Relaxed surfaces of SnTa9W12Bi (I4/mmm)

Miller indices refer to the conventional cell with roughly a = 3.2 Å, c = 156.4 Å. A slab's termination, or an adsorbate's site, needn't be the most stable one. Unless it was free, the lattice is the bulk crystal's, which may come from another functional.

A (001) slab (2 Bi, 2 Sn, 18 Ta and 24 W atoms), relaxed in r2SCAN:
46
Lattice="3.2203 0 0 0 3.2203 0 0 0 89.8812" pbc="T T F"
Bi 0 0 7.45
Ta 1.61 1.61 9.585
W 0 0 11.104
Ta 1.61 1.61 12.711
W 0 0 14.387
W 1.61 1.61 15.888
Ta 0 0 17.556
W 1.61 1.61 19.159
Ta 0 0 20.759
W 1.61 1.61 22.424
W 0 0 23.94
Ta 1.61 1.61 25.584
W 0 0 27.227
W 1.61 1.61 28.743
Ta 0 0 30.409
W 1.61 1.61 32.008
Ta 0 0 33.612
W 1.61 1.61 35.279
W 0 0 36.783
Ta 1.61 1.61 38.456
W 0 0 40.057
Ta 1.61 1.61 41.603
Sn 0 0 43.506
Sn 0 0 46.375
Ta 1.61 1.61 48.278
W 0 0 49.824
Ta 1.61 1.61 51.425
W 0 0 53.098
W 1.61 1.61 54.602
Ta 0 0 56.269
W 1.61 1.61 57.873
Ta 0 0 59.472
W 1.61 1.61 61.138
W 0 0 62.654
Ta 1.61 1.61 64.298
W 0 0 65.941
W 1.61 1.61 67.457
Ta 0 0 69.123
W 1.61 1.61 70.722
Ta 0 0 72.325
W 1.61 1.61 73.993
W 0 0 75.495
Ta 1.61 1.61 77.17
W 0 0 78.777
Ta 1.61 1.61 80.296
Bi 0 0 82.431
